Relaxed crystal structures

Cu2HfRuS5 (P63/mmc), relaxed in r2SCAN+rVV10:
{"group": "P6_3/mmc", "cell": {"a": 3.769, "c": 29.283}, "sites": [["Cu", "4f", "1/3", "2/3", 0.656], ["Hf", "2a", 0, 0, 0], ["Ru", "2c", "1/3", "2/3", 0.25], ["S", "2b", 0, 0, 0.25], ["S", "4f", "1/3", "2/3", 0.047], ["S", "4f", "1/3", "2/3", 0.1651]]}

Cu2HfRuS5 (R3m), relaxed in r2SCAN+rVV10:
{"group": "R3m", "cell": {"a": 7.097, "c": 43.753}, "sites": [["Hf", "9b", 0.4964, 0.5036, 0], ["Hf", "3a", 0, 0, 0.1911], ["Ru", "3a", 0, 0, 0.3922], ["Ru", "9b", 0.1815, 0.8185, 0.1297], ["Cu", "3a", 0, 0, 0.0554], ["Cu", "3a", 0, 0, 0.7527], ["Cu", "3a", 0, 0, 0.8414], ["Cu", "3a", 0, 0, 0.544], ["Cu", "9b", 0.5029, 0.4971, 0.2465], ["Cu", "3a", 0, 0, 0.9535], ["S", "3a", 0, 0, 0.2991], ["S", "9b", 0.8239, 0.1761, 0.9649], ["S", "3a", 0, 0, 0.6995], ["S", "9b", 0.1626, 0.8374, 0.032], ["S", "3a", 0, 0, 0.1051], ["S", "9b", 0.4818, 0.5182, 0.095], ["S", "3a", 0, 0, 0.4945], ["S", "9b", 0.8352, 0.1648, 0.1562], ["S", "3a", 0, 0, 0.8923], ["S", "9b", 0.158, 0.842, 0.2284]]}

Cu2HfRuS5 (I-4), relaxed in r2SCAN+rVV10:
{"group": "I-4", "cell": {"a": 15.885, "c": 10.091}, "sites": [["Ru", "8g", 0.4957, 0.2497, 0.1295], ["Ru", "8g", 0.4588, 0.0867, 0.8682], ["Hf", "8g", 0.3619, 0.2976, 0.8818], ["Hf", "8g", 0.3082, 0.1433, 0.1371], ["Cu", "2b", 0, 0, 0.5], ["Cu", "2d", 0, 0.5, 0.75], ["Cu", "8g", 0.3057, 0.8979, -0.007], ["Cu", "8g", 0.7917, 0.9005, 0.7491], ["Cu", "4e", 0, 0, 0.2475], ["Cu", "8g", 0.1477, 0.947, 0.0067], ["S", "8g", 0.8938, 0.9527, 0.871], ["S", "8g", 0.3129, 0.1455, 0.8818], ["S", "8g", 0.3525, 0.2976, 0.1288], ["S", "8g", 0.4602, 0.1026, 0.1106], ["S", "8g", 0.5043, 0.2349, 0.8886], ["S", "8g", 0.2926, 0.1451, 0.3808], ["S", "8g", 0.2529, -0.0041, 0.1354], ["S", "8g", 0.1558, 0.1964, 0.1309], ["S", "8g", 0.1092, 0.0456, 0.3759], ["S", "8g", 0.5981, 0.047, 0.8635]]}

Cu2HfS3 (Cmc21), no spin, relaxed in r2SCAN+rVV10:
{"group": "Cmc2_1", "cell": {"a": 3.688, "b": 19.051, "c": 6.022}, "sites": [["Hf", "4a", 0, 0.3365, 0.25], ["S", "4a", 0, 0.2276, 0.5412], ["S", "4a", 0.5, 0.3824, 0.5035], ["S", "4a", 0, 0.4431, 0.0192], ["Cu", "4a", 0.5, 0.3819, 0.8908], ["Cu", "4a", 0, 0.4429, 0.6319]]}

Cu2HfRuS5 (Pmn21), relaxed in r2SCAN+rVV10:
{"group": "Pmn2_1", "cell": {"a": 3.661, "b": 56.985, "c": 5.826}, "sites": [["Ru", "2a", 0, 0.0196, 0.7547], ["Ru", "2a", 0.5, 0.0587, 0.255], ["Ru", "2a", 0, 0.0986, 0.75], ["Ru", "2a", 0.5, 0.137, 0.2799], ["S", "2a", 0, 0.004, 0.3735], ["S", "2a", 0, 0.035, 0.1357], ["S", "2a", 0.5, 0.0433, 0.6357], ["S", "2a", 0.5, 0.0742, 0.8761], ["S", "2a", 0, 0.0823, 0.3689], ["S", "2a", 0, 0.115, 0.1321], ["S", "2a", 0.5, 0.1192, 0.6169], ["S", "2a", 0.5, 0.1647, 0.9449], ["S", "2a", 0, 0.1592, 0.4099], ["Hf", "2a", 0, 0.187, 0.734], ["S", "2a", 0.5, 0.2063, 0.4921], ["S", "2a", 0, 0.2237, 0.9778], ["Cu", "2a", 0.5, 0.2024, 0.0971], ["Cu", "2a", 0, 0.2266, 0.3719], ["S", "2a", 0, 0.2645, 0.4784], ["Cu", "2a", 0, 0.2619, 0.8775], ["S", "2a", 0.5, 0.2839, 0.9936], ["Cu", "2a", 0.5, 0.2852, 0.6038], ["Hf", "2a", 0, 0.3004, 0.2466], ["S", "2a", 0.5, 0.3221, 0.4591], ["S", "2a", 0, 0.3373, 0.9596], ["Hf", "2a", 0.5, 0.3588, 0.7456], ["S", "2a", 0, 0.3748, 0.491], ["Cu", "2a", 0, 0.3745, 0.1001], ["S", "2a", 0.5, 0.3953, 0.9721], ["Cu", "2a", 0.5, 0.396, 0.3695], ["S", "2a", 0.5, 0.4343, 0.4723], ["Cu", "2a", 0.5, 0.4336, 0.8698], ["S", "2a", 0, 0.4549, 0.9913], ["Cu", "2a", 0, 0.4551, 0.6005], ["Hf", "2a", 0.5, 0.4708, 0.2461], ["S", "2a", 0, 0.4923, 0.4606]]}

Cu2HfS3 (Pnma), no spin, relaxed in r2SCAN+rVV10:
{"group": "Pnma", "cell": {"a": 6.064, "b": 3.69, "c": 19.095}, "sites": [["Hf", "4c", -0.0239, 0.25, 0.0867], ["S", "4c", 0.7585, 0.75, 0.0238], ["S", "4c", 0.2288, 0.75, 0.1331], ["S", "4c", 0.7448, 0.25, 0.193], ["Cu", "4c", 0.6124, 0.75, 0.1346], ["Cu", "4c", 0.3569, 0.25, 0.1934]]}

Cu2HfRuS5 (Pnma), relaxed in r2SCAN+rVV10:
{"group": "Pnma", "cell": {"a": 5.976, "b": 3.6, "c": 29.421}, "sites": [["Ru", "4c", 0.9691, 0.25, 0.0369], ["S", "4c", 0.7397, 0.75, 0.0084], ["S", "4c", 0.1044, 0.75, 0.0804], ["S", "4c", 0.6387, 0.25, 0.0995], ["Hf", "4c", 0.4244, 0.75, 0.1412], ["S", "4c", 0.1718, 0.25, 0.1741], ["S", "4c", 0.6555, 0.75, 0.2115], ["Cu", "4c", 0.7844, 0.25, 0.1703], ["Cu", "4c", 0.0435, 0.75, 0.2155]]}

Cu2HfRuS5 (P1), no spin, relaxed in r2SCAN+rVV10:
{"group": "P1", "cell": {"a": 7.1, "b": 7.053, "c": 15.109, "alpha": 90.58, "beta": 76.37, "gamma": 119.65}, "sites": [["Ru", "1a", 0.5, 0.5, 0], ["Hf", "1a", 0.4998, -0.0334, 0.0095], ["Hf", "1a", 0.0172, 0.4876, 0.007], ["Ru", "1a", 0.1939, 0.6013, 0.2049], ["Hf", "1a", 0.9059, 0.6729, 0.392], ["Ru", "1a", 0.8804, 0.1829, 0.4028], ["Hf", "1a", 0.4223, 0.7188, 0.4039], ["Ru", "1a", 0.5781, 0.789, 0.6137], ["Cu", "1a", 0.9013, 0.9567, 0.1502], ["Cu", "1a", 0.49, 0.2633, 0.2502], ["Cu", "1a", 0.2774, 0.1381, 0.5464], ["Cu", "1a", 0.8905, 0.443, 0.6452], ["Cu", "1a", -0.0059, 0.2437, 0.7467], ["Cu", "1a", -0.0185, 0.7391, 0.7572], ["Cu", "1a", 0.486, 0.2438, 0.7577], ["Cu", "1a", 0.0876, 0.031, 0.8789], ["S", "1a", 0.4025, 0.6868, 0.9006], ["S", "1a", 0.8854, 0.199, 0.9028], ["S", "1a", 0.873, 0.6711, 0.9122], ["S", "1a", 0.4131, 0.2078, 0.9123], ["S", "1a", 0.6012, 0.3043, 0.0959], ["S", "1a", 0.1026, 0.7927, 0.1048], ["S", "1a", 0.1321, 0.3158, 0.1082], ["S", "1a", 0.5776, 0.7613, 0.1116], ["S", "1a", 0.8069, 0.9014, 0.3032], ["S", "1a", 0.262, 0.3943, 0.3064], ["S", "1a", 0.3009, 0.8976, 0.3005], ["S", "1a", 0.8096, 0.3766, 0.2949], ["S", "1a", 0.0048, 0.4819, 0.4929], ["S", "1a", 0.5138, 0.002, 0.5088], ["S", "1a", 0.5086, 0.5078, 0.504], ["S", "1a", -0.0446, -0.0187, 0.5025], ["S", "1a", 0.1953, 0.0883, 0.698], ["S", "1a", 0.6797, 0.6017, 0.7012], ["S", "1a", 0.6779, 0.0717, 0.7026], ["S", "1a", 0.2085, 0.6033, 0.6999]]}

Cu2HfRuS5 (P1), no spin, relaxed in r2SCAN+rVV10:
{"group": "P1", "cell": {"a": 7.181, "b": 7.073, "c": 15.155, "alpha": 91.29, "beta": 76.31, "gamma": 121.45}, "sites": [["Hf", "1a", 0.5, 0.5, 0], ["Ru", "1a", 0.4864, -0.0602, 0.0034], ["Ru", "1a", 0.0556, 0.5073, 0.0033], ["Hf", "1a", 0.2234, 0.5968, 0.2194], ["Ru", "1a", 0.9195, 0.6848, 0.4006], ["Hf", "1a", 0.902, 0.1387, 0.3981], ["Ru", "1a", 0.419, 0.6774, 0.3971], ["Hf", "1a", 0.6104, 0.7457, 0.6011], ["Cu", "1a", 0.9246, 0.9337, 0.149], ["Cu", "1a", 0.532, 0.233, 0.2402], ["Cu", "1a", 0.3277, 0.1295, 0.5483], ["Cu", "1a", 0.9251, 0.4216, 0.6343], ["Cu", "1a", 0.0027, 0.2106, 0.7676], ["Cu", "1a", 0.0201, 0.7272, 0.7631], ["Cu", "1a", 0.5016, 0.2034, 0.7624], ["Cu", "1a", 0.091, 0.0249, 0.8831], ["S", "1a", 0.4115, 0.6833, 0.8938], ["S", "1a", 0.8895, 0.1812, 0.9212], ["S", "1a", 0.9184, 0.6579, 0.9159], ["S", "1a", 0.4218, 0.1605, 0.9151], ["S", "1a", 0.6389, 0.2809, 0.0855], ["S", "1a", 0.1253, 0.7775, 0.1055], ["S", "1a", 0.1188, 0.2996, 0.1049], ["S", "1a", 0.6065, 0.7881, 0.1046], ["S", "1a", 0.7993, 0.8382, 0.302], ["S", "1a", 0.3147, 0.3733, 0.3031], ["S", "1a", 0.3141, 0.8868, 0.3203], ["S", "1a", 0.8204, 0.3781, 0.3071], ["S", "1a", 0.0338, 0.4981, 0.483], ["S", "1a", 0.5141, -0.0443, 0.5023], ["S", "1a", 0.5269, 0.4823, 0.4825], ["S", "1a", 0.0114, -0.0315, 0.5011], ["S", "1a", 0.2153, 0.0772, 0.7003], ["S", "1a", 0.7143, 0.5697, 0.7047], ["S", "1a", 0.71, 0.0583, 0.7026], ["S", "1a", 0.2183, 0.5706, 0.7028]]}

Cu2HfRuS5 (C2), relaxed in r2SCAN+rVV10:
{"group": "I2", "cell": {"a": 15.984, "b": 10.037, "c": 15.946, "beta": 89.21}, "sites": [["Ru", "4c", 0.1013, 0.1334, 0.0508], ["Ru", "4c", 0.0549, 0.8759, 0.8962], ["Hf", "4c", 0.5138, 0.1421, 0.2573], ["Hf", "4c", 0.2402, 0.8873, 0.4994], ["Ru", "4c", 0.4511, 0.8816, 0.1037], ["Ru", "4c", 0.105, 0.125, 0.5509], ["Hf", "4c", 0.3616, 0.8782, 0.2983], ["Hf", "4c", 0.2868, 0.1423, 0.6466], ["Cu", "2a", 0, 0.5033, 0], ["Cu", "2b", 0, 0.7574, 0.5], ["Cu", "4c", 0.3064, -0.0058, 0.9085], ["Cu", "4c", 0.914, 0.0027, 0.6917], ["Cu", "4c", 0.8066, 0.7791, 0.9028], ["Cu", "4c", 0.8979, 0.2423, 0.1934], ["Cu", "4c", 0.3609, 0.0722, 0.1706], ["Cu", "4c", 0.2411, 0.1819, 0.1294], ["Cu", "4c", 0.1563, 0.8759, 0.6989], ["S", "4c", 0.9146, 0.8954, 0.9546], ["S", "4c", 0.9535, 0.1144, 0.0871], ["S", "4c", 0.3087, 0.8715, 0.15], ["S", "4c", 0.1392, 0.1167, 0.6942], ["S", "4c", 0.3637, 0.1336, 0.306], ["S", "4c", 0.2954, 0.8853, 0.6466], ["S", "4c", 0.4753, 0.1148, 0.1025], ["S", "4c", 0.096, 0.8907, 0.5523], ["S", "4c", 0.51, 0.8851, 0.2459], ["S", "4c", 0.2458, 0.1364, 0.4955], ["S", "4c", 0.294, 0.3876, 0.1548], ["S", "4c", 0.1622, 0.6363, 0.7045], ["S", "4c", 0.2414, 0.1325, 0.9968], ["S", "4c", 0.0171, 0.8891, 0.7535], ["S", "4c", 0.1279, 0.129, 0.1991], ["S", "4c", 0.1976, 0.8872, 0.8532], ["S", "4c", 0.1019, 0.3731, 0.0476], ["S", "4c", 0.0602, 0.6388, 0.9057], ["S", "4c", 0.5899, 0.863, 0.0413], ["S", "4c", 0.042, 0.1417, 0.4133]]}

Cu2HfRuS5 (P21/c), relaxed in r2SCAN+rVV10:
{"group": "P2_1/c", "cell": {"a": 14.604, "b": 3.65, "c": 12.141, "beta": 97.82}, "sites": [["Cu", "4e", 0.2313, 0.2162, 0.3324], ["Cu", "4e", 0.2382, 0.7236, 0.0836], ["Hf", "4e", 0.3958, 0.2222, 0.1881], ["Ru", "4e", 0.0035, 0.1675, 0.1118], ["S", "4e", 0.0778, 0.1774, 0.3047], ["S", "4e", 0.0861, 0.6818, 0.0565], ["S", "4e", 0.2924, 0.2215, 0.0094], ["S", "4e", 0.297, 0.7214, 0.2658], ["S", "4e", 0.4964, 0.7235, 0.1261]]}
